Relaxed structures: MgRuPb2O6

In MgRuPb2O6, every Pb atom was replaced by Si, Ge or Sn. Each began in the structure of MgRuPb2O6, and the atoms and the lattice relaxed within its symmetry.

MgRuPb2O6 (C2/m), spin-polarized, relaxed in HSE03 (doubtful):
{"group": "C2/m", "cell": {"a": 9.596, "b": 5.558, "c": 5.614, "beta": 125.3}, "sites": [["Mg", "2a", 0, 0, 0], ["O", "4i", 0.2365, 0.5, 0.8186], ["O", "8j", 0.0488, 0.258, 0.3118], ["Pb", "4i", 0.2496, 0.5, 0.266], ["Ru", "2d", 0, 0.5, 0.5]]}

MgRuPb2O6 (C2/m), spin-polarized, relaxed in HSE06 (doubtful):
{"group": "C2/m", "cell": {"a": 9.589, "b": 5.555, "c": 5.61, "beta": 125.3}, "sites": [["Mg", "2a", 0, 0, 0], ["O", "4i", 0.2366, 0.5, 0.8188], ["O", "8j", 0.049, 0.258, 0.312], ["Pb", "4i", 0.2496, 0.5, 0.266], ["Ru", "2d", 0, 0.5, 0.5]]}

MgRuSi2O6 (C2/m), unstable to distortion according to a learned potential, relaxed in r2SCAN:
{"group": "C2/m", "cell": {"a": 9.866, "b": 4.907, "c": 4.7, "beta": 110.96}, "sites": [["Mg", "2a", 0, 0, 0], ["O", "4i", 0.1954, 0.5, 0.4155], ["O", "8j", 0.1285, 0.2477, 0.8697], ["Ru", "2d", 0, 0.5, 0.5], ["Si", "4i", 0.236, 0.5, 0.1228]]}

MgRuSi2O6 (C2/m), unstable to distortion according to a learned potential, relaxed in HSE03:
{"group": "C2/m", "cell": {"a": 9.814, "b": 4.883, "c": 4.823, "beta": 111.56}, "sites": [["Mg", "2a", 0, 0, 0], ["O", "4i", 0.1879, 0.5, 0.3935], ["O", "8j", 0.128, 0.2471, 0.8649], ["Ru", "2d", 0, 0.5, 0.5], ["Si", "4i", 0.2345, 0.5, 0.1176]]}

MgRuSi2O6 (C2/m), unstable to distortion according to a learned potential, relaxed in HSE06:
{"group": "C2/m", "cell": {"a": 9.809, "b": 4.882, "c": 4.823, "beta": 111.58}, "sites": [["Mg", "2a", 0, 0, 0], ["O", "4i", 0.1879, 0.5, 0.3934], ["O", "8j", 0.128, 0.2471, 0.8648], ["Ru", "2d", 0, 0.5, 0.5], ["Si", "4i", 0.2345, 0.5, 0.1175]]}

MgRuGe2O6 (C2/m), unstable to distortion according to a learned potential, relaxed in r2SCAN:
{"group": "C2/m", "cell": {"a": 9.831, "b": 5.177, "c": 4.693, "beta": 113.58}, "sites": [["Ge", "4i", 0.2409, 0.5, 0.1546], ["Mg", "2a", 0, 0, 0], ["O", "4i", 0.2193, 0.5, 0.4987], ["O", "8j", 0.1154, 0.2496, 0.8688], ["Ru", "2d", 0, 0.5, 0.5]]}

MgRuGe2O6 (C2/m), unstable to distortion according to a learned potential, relaxed in HSE03:
{"group": "C2/m", "cell": {"a": 9.841, "b": 5.165, "c": 4.714, "beta": 113.62}, "sites": [["Ge", "4i", 0.2403, 0.5, 0.1501], ["Mg", "2a", 0, 0, 0], ["O", "4i", 0.2152, 0.5, 0.4869], ["O", "8j", 0.1164, 0.2483, 0.8685], ["Ru", "2d", 0, 0.5, 0.5]]}

MgRuGe2O6 (C2/m), unstable to distortion according to a learned potential, relaxed in HSE06:
{"group": "C2/m", "cell": {"a": 9.836, "b": 5.163, "c": 4.711, "beta": 113.62}, "sites": [["Ge", "4i", 0.2403, 0.5, 0.1499], ["Mg", "2a", 0, 0, 0], ["O", "4i", 0.2154, 0.5, 0.4868], ["O", "8j", 0.1165, 0.2482, 0.8687], ["Ru", "2d", 0, 0.5, 0.5]]}

MgRuSn2O6 (C2/m), spin-polarized, unstable to distortion according to a learned potential, relaxed in r2SCAN (doubtful: it relaxed to a cell whose proportions differ from the given one's by over 8%):
{"group": "C2/m", "cell": {"a": 9.591, "b": 5.359, "c": 5.095, "beta": 118.35}, "sites": [["Mg", "2a", 0, 0, 0], ["O", "4i", 0.2469, 0.5, 0.5898], ["O", "8j", 0.0946, 0.2522, 0.8461], ["Ru", "2d", 0, 0.5, 0.5], ["Sn", "4i", 0.2445, 0.5, 0.1979]]}

MgRuGe2O6 (C2/m), held on the lattice of MgRuPb2O6, spin-polarized, relaxed in PBEsol:
{"group": "C2/m", "cell": {"a": 9.573, "b": 5.549, "c": 5.622, "beta": 125.48}, "sites": [["Ge", "4i", 0.2464, 0.5, 0.3305], ["Mg", "2a", 0, 0, 0], ["O", "4i", 0.2214, 0.5, 0.8354], ["O", "8j", 0.084, 0.2574, 0.3383], ["Ru", "2d", 0, 0.5, 0.5]]}

MgRuGe2O6 (C2/m), held on the lattice of MgRuPb2O6, spin-polarized, relaxed in r2SCAN (doubtful):
{"group": "C2/m", "cell": {"a": 9.62, "b": 5.566, "c": 5.638, "beta": 125.42}, "sites": [["Ge", "4i", 0.247, 0.5, 0.3405], ["Mg", "2a", 0, 0, 0], ["O", "4i", 0.225, 0.5, 0.8368], ["O", "8j", 0.087, 0.2559, 0.3414], ["Ru", "2d", 0, 0.5, 0.5]]}

MgRuGe2O6 (C2/m), held on the lattice of MgRuPb2O6, spin-polarized, relaxed in HSE03 (doubtful):
{"group": "C2/m", "cell": {"a": 9.596, "b": 5.558, "c": 5.614, "beta": 125.3}, "sites": [["Ge", "4i", 0.2472, 0.5, 0.3412], ["Mg", "2a", 0, 0, 0], ["O", "4i", 0.224, 0.5, 0.8525], ["O", "8j", 0.092, 0.2551, 0.3475], ["Ru", "2d", 0, 0.5, 0.5]]}

MgRuGe2O6 (C2/m), held on the lattice of MgRuPb2O6, spin-polarized, relaxed in HSE06 (doubtful):
{"group": "C2/m", "cell": {"a": 9.588, "b": 5.555, "c": 5.611, "beta": 125.3}, "sites": [["Ge", "4i", 0.2474, 0.5, 0.3419], ["Mg", "2a", 0, 0, 0], ["O", "4i", 0.2241, 0.5, 0.8531], ["O", "8j", 0.0923, 0.255, 0.3477], ["Ru", "2d", 0, 0.5, 0.5]]}
